Relaxed structures from a DFT study of N on Si's site next to Pt on Si's site in Si (Fd-3m)

They can include metastable forms, forms that only their symmetry keeps from distorting, and reference structures, such as a clean host or a free molecule. Many lattices were held, and may come from another functional. Learned potentials proposed many of the starting structures, and made any amorphous part.

A supercell with the defect (1 N, 1 Pt and 62 Si atoms, charge +1), relaxed in HSE06:
64
Lattice="10.8884 0 0 0 0 10.8885 0 -10.8885 0" pbc="T T T"
Si 5.809 -10.363 0.551
Si 6.119 -4.7 0.619
Si 8.792 -2.016 0.626
Si 3.515 -1.751 0.567
Si 0.639 -10.176 0.704
Si 8.772 -7.533 0.661
Si 3.377 -7.437 0.707
Si 0.71 -4.711 0.663
Si 4.713 -8.844 2.033
Si 7.467 -6.104 1.997
Si 10.193 -3.391 2.01
Si 4.773 -3.291 1.952
Si 7.362 -0.691 1.957
Si 2.043 -0.62 2.038
Si 10.161 -8.827 2.055
Si 2.021 -6.082 2.062
Si 3.378 -10.175 3.442
Si 8.783 -10.223 3.363
Si 0.673 -7.484 3.41
Si 6.133 -7.499 3.389
Si 8.861 -4.787 3.365
Si 3.421 -4.711 3.372
Si 6.121 -2.05 3.41
Si 0.692 -2.027 3.391
Si 7.511 -3.428 4.721
Si 7.472 -8.879 4.775
Si 2.028 -8.828 4.81
Si 4.762 -6.129 4.769
Si 10.212 -6.131 4.761
Si 2.073 -3.392 4.777
Si 4.763 -0.67 4.761
Si 10.21 -0.668 4.76
Si 8.865 -7.526 6.11
Si 0.72 -4.787 6.111
Si 6.177 -4.767 6.121
Si 8.875 -2.099 6.097
Si 6.125 -10.274 6.177
Si 0.72 -10.226 6.187
Si 3.424 -7.533 6.197
Si 3.456 -2.015 6.178
Si 10.199 -8.88 7.501
Si 7.509 -6.165 7.464
Si 2.087 -6.106 7.503
Si 10.253 -3.427 7.462
Si 4.92 -3.34 7.522
Si 7.47 -0.855 7.5
Si 4.78 -8.954 7.603
Si 2.126 -0.691 7.609
Si 8.794 -10.275 8.846
Si 0.696 -7.499 8.841
Si 6.124 -7.49 8.849
Si 8.852 -4.766 8.794
Si 3.463 -4.7 8.85
Si 0.674 -2.05 8.851
Pt 5.947 -1.797 9.023
Si 3.532 -10.362 9.162
Si 7.448 -3.34 10.05
Si 7.369 -8.954 10.193
Si 4.765 -6.113 10.205
Si 10.203 -6.129 10.21
Si 2.131 -3.292 10.2
Si 10.209 -0.671 10.208
Si 2.051 -8.845 10.261
N 4.513 -0.49 10.456

A supercell with the defect (1 N, 1 Pt and 62 Si atoms, charge +1), relaxed in PBEsol:
64
Lattice="10.8884 0 0 0 0 10.8885 0 -10.8885 0" pbc="T T T"
Si 5.823 -10.387 0.541
Si 6.13 -4.692 0.612
Si 8.789 -2.021 0.623
Si 3.508 -1.778 0.576
Si 0.643 -10.175 0.698
Si 8.765 -7.536 0.654
Si 3.383 -7.437 0.7
Si 0.705 -4.717 0.662
Si 4.721 -8.846 2.027
Si 7.468 -6.1 1.99
Si 10.192 -3.39 2.013
Si 4.771 -3.303 1.956
Si 7.362 -0.698 1.961
Si 2.043 -0.623 2.039
Si 10.158 -8.826 2.051
Si 2.019 -6.087 2.063
Si 3.385 -10.175 3.439
Si 8.782 -10.224 3.356
Si 0.675 -7.488 3.409
Si 6.141 -7.492 3.387
Si 8.862 -4.789 3.364
Si 3.42 -4.717 3.376
Si 6.119 -2.058 3.415
Si 0.691 -2.022 3.391
Si 7.512 -3.428 4.727
Si 7.473 -8.876 4.769
Si 2.032 -8.828 4.812
Si 4.764 -6.125 4.78
Si 10.212 -6.132 4.761
Si 2.071 -3.391 4.777
Si 4.765 -0.671 4.765
Si 10.209 -0.662 4.76
Si 8.868 -7.528 6.106
Si 0.722 -4.788 6.111
Si 6.172 -4.747 6.142
Si 8.876 -2.087 6.098
Si 6.141 -10.277 6.175
Si 0.725 -10.227 6.187
Si 3.43 -7.538 6.203
Si 3.46 -2.021 6.181
Si 10.204 -8.879 7.5
Si 7.509 -6.164 7.464
Si 2.093 -6.103 7.501
Si 10.248 -3.427 7.461
Si 7.459 -0.863 7.513
Si 4.788 -8.965 7.601
Si 4.93 -3.302 7.565
Si 2.122 -0.699 7.608
Si 8.796 -10.278 8.832
Si 0.697 -7.494 8.832
Si 6.124 -7.491 8.848
Si 3.47 -4.693 8.839
Si 8.83 -4.746 8.799
Si 0.671 -2.057 8.855
Si 3.543 -10.386 9.147
Pt 5.919 -1.723 9.052
Si 7.406 -3.302 10.041
Si 7.369 -8.965 10.185
Si 4.768 -6.109 10.201
Si 10.191 -6.125 10.207
Si 2.129 -3.304 10.202
Si 10.206 -0.671 10.207
Si 2.057 -8.847 10.251
N 4.523 -0.543 10.449

A supercell with the defect (1 N, 1 Pt and 62 Si atoms, charge +1), relaxed in RPBE:
64
Lattice="10.8884 0 0 0 0 10.8885 0 -10.8885 0" pbc="T T T"
Si 5.823 -10.366 0.555
Si 6.126 -4.697 0.618
Si 8.794 -2.02 0.628
Si 3.503 -1.772 0.582
Si 0.641 -10.176 0.701
Si 8.769 -7.533 0.657
Si 3.381 -7.437 0.703
Si 0.708 -4.715 0.662
Si 4.718 -8.841 2.035
Si 7.467 -6.102 1.995
Si 10.194 -3.391 2.013
Si 4.77 -3.301 1.957
Si 7.364 -0.694 1.961
Si 2.039 -0.623 2.043
Si 10.159 -8.827 2.053
Si 2.02 -6.086 2.062
Si 3.382 -10.176 3.44
Si 8.783 -10.224 3.36
Si 0.674 -7.486 3.409
Si 6.137 -7.493 3.39
Si 8.861 -4.788 3.364
Si 3.421 -4.715 3.375
Si 6.119 -2.053 3.412
Si 0.69 -2.025 3.392
Si 7.51 -3.428 4.723
Si 7.472 -8.876 4.771
Si 2.03 -8.828 4.812
Si 4.761 -6.128 4.774
Si 10.212 -6.131 4.762
Si 2.071 -3.391 4.776
Si 4.764 -0.67 4.763
Si 10.211 -0.663 4.758
Si 8.867 -7.527 6.108
Si 0.721 -4.787 6.111
Si 6.174 -4.761 6.128
Si 8.881 -2.093 6.091
Si 6.134 -10.272 6.174
Si 0.723 -10.227 6.186
Si 3.428 -7.536 6.2
Si 3.455 -2.019 6.176
Si 10.203 -8.879 7.501
Si 7.508 -6.166 7.465
Si 2.089 -6.106 7.502
Si 10.251 -3.427 7.462
Si 4.917 -3.33 7.534
Si 7.478 -0.85 7.493
Si 4.782 -8.959 7.601
Si 2.122 -0.695 7.606
Si 8.798 -10.273 8.839
Si 0.695 -7.494 8.836
Si 6.124 -7.491 8.849
Si 8.844 -4.758 8.797
Si 3.465 -4.698 8.843
Si 0.673 -2.054 8.854
Pt 5.945 -1.765 9.025
Si 3.528 -10.366 9.148
Si 7.436 -3.329 10.054
Si 7.371 -8.959 10.191
Si 4.767 -6.111 10.204
Si 10.197 -6.128 10.21
Si 2.128 -3.302 10.203
Si 10.208 -0.672 10.208
Si 2.05 -8.843 10.255
N 4.508 -0.51 10.463

A supercell with the defect (1 N, 1 Pt and 62 Si atoms, charge +1), relaxed in r2SCAN:
64
Lattice="10.8884 0 0 0 0 10.8885 0 -10.8885 0" pbc="T T T"
Si 5.816 -10.34 0.548
Si 3.534 -1.735 0.549
Si 6.114 -4.711 0.625
Si 8.792 -2.03 0.627
Si 0.638 -10.182 0.707
Si 8.784 -7.524 0.664
Si 3.376 -7.446 0.707
Si 0.719 -4.703 0.662
Si 4.774 -3.286 1.949
Si 4.712 -8.85 2.039
Si 7.473 -6.11 2.011
Si 10.195 -3.389 2.009
Si 7.368 -0.689 1.95
Si 2.045 -0.627 2.037
Si 10.163 -8.829 2.059
Si 2.025 -6.08 2.058
Si 3.376 -10.181 3.443
Si 8.784 -10.224 3.364
Si 0.675 -7.481 3.408
Si 6.122 -7.499 3.389
Si 8.864 -4.779 3.368
Si 3.422 -4.702 3.363
Si 0.695 -2.038 3.387
Si 6.126 -2.044 3.406
Si 7.508 -3.424 4.726
Si 7.473 -8.878 4.778
Si 2.024 -8.83 4.808
Si 4.757 -6.127 4.762
Si 10.212 -6.128 4.76
Si 2.074 -3.39 4.775
Si 4.76 -0.678 4.766
Si 10.21 -0.673 4.76
Si 8.864 -7.521 6.109
Si 0.717 -4.78 6.108
Si 6.173 -4.776 6.112
Si 8.862 -2.089 6.111
Si 6.113 -10.263 6.178
Si 0.719 -10.226 6.186
Si 3.422 -7.526 6.186
Si 3.456 -2.031 6.178
Si 10.195 -8.879 7.499
Si 7.508 -6.163 7.465
Si 2.074 -6.113 7.498
Si 4.913 -3.371 7.517
Si 10.248 -3.424 7.464
Si 7.455 -0.83 7.517
Si 4.774 -8.94 7.603
Si 2.133 -0.689 7.603
Si 6.126 -7.482 8.845
Si 8.862 -4.777 8.799
Si 0.677 -2.043 8.846
Si 8.793 -10.262 8.859
Si 0.695 -7.501 8.851
Si 3.456 -4.711 8.858
Pt 5.959 -1.875 9.013
Si 3.535 -10.34 9.154
Si 7.455 -3.372 10.057
Si 7.368 -8.938 10.199
Si 4.76 -6.123 10.211
Si 10.21 -6.128 10.215
Si 2.133 -3.286 10.199
Si 10.204 -0.677 10.211
Si 2.045 -8.852 10.261
N 4.524 -0.442 10.447
